Relaxed structures from a DFT study of the Mo vacancy on bcc Mo(110)

They can include metastable forms and reference structures, such as a clean host or a free molecule. Learned potentials proposed many of the starting structures, and made any amorphous part.

A slab (Mo74), relaxed in r2SCAN with the first 30 atoms held:
74
Lattice="0.9096 -10.2904 0 10.0051 2.5726 0 0 0 24" pbc="T T F"
Mo 2.729 -7.718 6.5
Mo 5.457 -7.718 6.5
Mo 8.186 -7.718 6.5
Mo 1.819 -5.145 6.5
Mo 4.548 -5.145 6.5
Mo 7.276 -5.145 6.5
Mo 10.005 -5.145 6.5
Mo 0.91 -2.573 6.5
Mo 3.638 -2.573 6.5
Mo 6.367 -2.573 6.5
Mo 9.095 -2.573 6.5
Mo 0 0 6.5
Mo 2.729 0 6.5
Mo 5.457 0 6.5
Mo 8.186 0 6.5
Mo 1.819 -9.004 8.728
Mo 4.548 -9.004 8.728
Mo 0.91 -6.431 8.728
Mo 3.638 -6.431 8.728
Mo 6.367 -6.431 8.728
Mo 9.095 -6.431 8.728
Mo 2.729 -3.859 8.728
Mo 5.457 -3.859 8.728
Mo 8.186 -3.859 8.728
Mo 1.819 -1.286 8.728
Mo 4.548 -1.286 8.728
Mo 7.276 -1.286 8.728
Mo 10.005 -1.286 8.728
Mo 6.367 1.286 8.728
Mo 9.095 1.286 8.728
Mo 6.364 -2.576 10.945
Mo 8.188 0.003 10.945
Mo 0.916 -10.281 10.974
Mo 2.729 -7.718 10.964
Mo 5.458 -7.722 10.954
Mo 8.191 -7.72 10.951
Mo 4.541 -5.155 10.974
Mo 1.815 -5.146 10.954
Mo 7.271 -5.144 10.951
Mo 10.004 -5.141 10.954
Mo 0.906 -2.568 10.951
Mo 3.641 -2.577 10.951
Mo 9.097 -2.574 10.953
Mo 2.733 0 10.954
Mo 5.456 0.001 10.953
Mo 1.825 -8.996 13.207
Mo 4.524 -8.987 13.2
Mo 0.934 -6.449 13.2
Mo 3.632 -6.44 13.207
Mo 6.375 -6.446 13.189
Mo 9.087 -6.418 13.189
Mo 2.713 -3.856 13.189
Mo 5.453 -3.865 13.217
Mo 8.186 -3.855 13.179
Mo 1.835 -1.29 13.188
Mo 4.552 -1.286 13.179
Mo 7.276 -1.287 13.186
Mo 10.001 -1.287 13.179
Mo 6.367 1.282 13.179
Mo 9.1 1.292 13.217
Mo 5.535 -7.707 15.279
Mo 8.132 -7.713 15.318
Mo 7.33 -5.151 15.318
Mo 9.929 -5.157 15.278
Mo 1.805 -5.069 15.279
Mo 4.562 -5.125 15.265
Mo 0.932 -2.623 15.318
Mo 6.379 -2.557 15.305
Mo 9.105 -2.581 15.306
Mo 3.615 -2.523 15.318
Mo 2.741 -0.077 15.278
Mo 5.447 0.007 15.306
Mo 8.175 -0.016 15.304
Mo 9.991 2.553 15.265

A slab (Mo125), relaxed in r2SCAN with the first 63 atoms held:
125
Lattice="-0.9095 -12.863 0 11.8242 5.1452 0 0 0 26" pbc="T T F"
Mo 0 -11.577 6.5
Mo 1.819 -9.004 6.5
Mo 4.548 -9.004 6.5
Mo 7.276 -9.004 6.5
Mo 0.91 -6.431 6.5
Mo 3.638 -6.431 6.5
Mo 6.367 -6.431 6.5
Mo 9.095 -6.432 6.5
Mo 0 -3.859 6.5
Mo 2.729 -3.859 6.5
Mo 5.457 -3.859 6.5
Mo 8.186 -3.859 6.5
Mo 10.915 -3.859 6.5
Mo 1.819 -1.286 6.5
Mo 4.548 -1.286 6.5
Mo 7.276 -1.286 6.5
Mo 10.005 -1.286 6.5
Mo 3.638 1.286 6.5
Mo 6.367 1.286 6.5
Mo 9.095 1.286 6.5
Mo 10.915 3.859 6.5
Mo 0.91 -10.29 8.728
Mo 3.638 -10.29 8.728
Mo 0 -7.718 8.728
Mo 2.729 -7.718 8.728
Mo 5.457 -7.718 8.728
Mo 8.186 -7.718 8.728
Mo 1.819 -5.145 8.728
Mo 4.548 -5.145 8.728
Mo 7.276 -5.145 8.728
Mo 10.005 -5.145 8.728
Mo 0.91 -2.573 8.728
Mo 3.638 -2.573 8.728
Mo 6.367 -2.573 8.728
Mo 9.095 -2.573 8.728
Mo 0 0 8.728
Mo 2.729 0 8.728
Mo 5.457 0 8.728
Mo 8.186 0 8.728
Mo 10.915 0 8.728
Mo 7.276 2.573 8.728
Mo 10.005 2.573 8.728
Mo 0 -11.577 10.956
Mo 1.819 -9.004 10.956
Mo 4.548 -9.004 10.956
Mo 7.276 -9.004 10.956
Mo 0.91 -6.431 10.956
Mo 3.638 -6.431 10.956
Mo 6.367 -6.431 10.956
Mo 9.095 -6.432 10.956
Mo 0 -3.859 10.956
Mo 2.729 -3.859 10.956
Mo 5.457 -3.859 10.956
Mo 8.186 -3.859 10.956
Mo 10.915 -3.859 10.956
Mo 1.819 -1.286 10.956
Mo 4.548 -1.286 10.956
Mo 7.276 -1.286 10.956
Mo 10.005 -1.286 10.956
Mo 3.638 1.286 10.956
Mo 6.367 1.286 10.956
Mo 9.095 1.286 10.956
Mo 10.915 3.859 10.956
Mo -0.901 -12.852 13.201
Mo 0.91 -10.291 13.193
Mo 3.638 -10.294 13.19
Mo -0.002 -7.72 13.19
Mo 2.721 -7.729 13.201
Mo 5.453 -7.717 13.182
Mo 8.191 -7.719 13.182
Mo 1.822 -5.15 13.182
Mo 4.546 -5.149 13.181
Mo 7.276 -5.144 13.181
Mo 10.007 -5.142 13.19
Mo 0.907 -2.569 13.182
Mo 3.641 -2.574 13.181
Mo 6.367 -2.573 13.18
Mo 9.099 -2.575 13.189
Mo 2.732 0.002 13.19
Mo 5.455 0.002 13.189
Mo 8.186 0 13.18
Mo 10.913 0 13.181
Mo 7.278 2.57 13.181
Mo 10.008 2.575 13.181
Mo 0.005 -11.572 15.45
Mo 1.816 -9.01 15.45
Mo 4.554 -9.018 15.427
Mo 7.271 -9.003 15.421
Mo 0.897 -6.431 15.427
Mo 3.633 -6.441 15.443
Mo 6.375 -6.434 15.422
Mo 9.091 -6.419 15.427
Mo 0.005 -3.865 15.422
Mo 2.726 -3.854 15.422
Mo 5.458 -3.861 15.437
Mo 8.186 -3.853 15.417
Mo 10.937 -3.875 15.445
Mo 1.834 -1.288 15.427
Mo 4.555 -1.286 15.417
Mo 7.277 -1.287 15.417
Mo 9.999 -1.288 15.417
Mo 3.618 1.301 15.446
Mo 6.369 1.279 15.417
Mo 9.097 1.287 15.437
Mo 10.922 3.867 15.443
Mo 3.72 -10.282 17.519
Mo 2.75 -7.69 17.505
Mo -0.016 -7.639 17.519
Mo 9.926 -5.156 17.519
Mo 6.371 -2.57 17.544
Mo 9.095 -2.572 17.546
Mo 2.748 -0.08 17.519
Mo 5.46 -0.002 17.545
Mo 8.185 -0.004 17.544
Mo 11.805 5.116 17.505
Mo 5.489 -7.692 17.553
Mo 8.157 -7.745 17.552
Mo 7.314 -5.161 17.561
Mo 1.835 -5.108 17.552
Mo 4.553 -5.14 17.55
Mo 0.896 -2.611 17.553
Mo 3.614 -2.544 17.56
Mo 10.941 -0.03 17.561
Mo 7.242 2.586 17.56
Mo 10.002 2.566 17.55
